Relaxed crystal structures

ScGaF6 (R-3), relaxed in r2SCAN:
{"group": "R-3", "cell": {"a": 5.239, "c": 13.545}, "sites": [["Sc", "3a", 0, 0, 0], ["Ga", "3b", 0, 0, 0.5], ["F", "18f", 0.0123, 0.4113, 0.2472]]}

FeInF6 (R-3), relaxed in r2SCAN:
{"group": "R-3", "cell": {"a": 5.183, "c": 14}, "sites": [["In", "3a", 0, 0, 0], ["Fe", "3b", 0, 0, 0.5], ["F", "18f", 0.0142, 0.3813, 0.2469]]}

InMoF6 (R-3), relaxed in r2SCAN:
{"group": "R-3", "cell": {"a": 5.227, "c": 14.582}, "sites": [["In", "3a", 0, 0, 0], ["Mo", "3b", 0, 0, 0.5], ["F", "18f", 0.0034, 0.3637, 0.2499]]}

CaSiF6 (R-3), relaxed in HSE06:
{"group": "R-3", "cell": {"a": 5.537, "c": 13.669}, "sites": [["Ca", "3a", 0, 0, 0], ["Si", "3b", 0, 0, 0.5], ["F", "18f", 0.0488, 0.4882, 0.238]]}

CaPdF6 (R-3), relaxed in HSE06:
{"group": "R-3", "cell": {"a": 5.501, "c": 14.42}, "sites": [["Ca", "3a", 0, 0, 0], ["Pd", "3b", 0, 0, 0.5], ["F", "18f", 0.0352, 0.4065, 0.2429]]}

ScCrF6 (R-3), relaxed in r2SCAN:
{"group": "R-3", "cell": {"a": 5.228, "c": 13.631}, "sites": [["Sc", "3a", 0, 0, 0], ["Cr", "3b", 0, 0, 0.5], ["F", "18f", 0.0107, 0.4045, 0.2477]]}
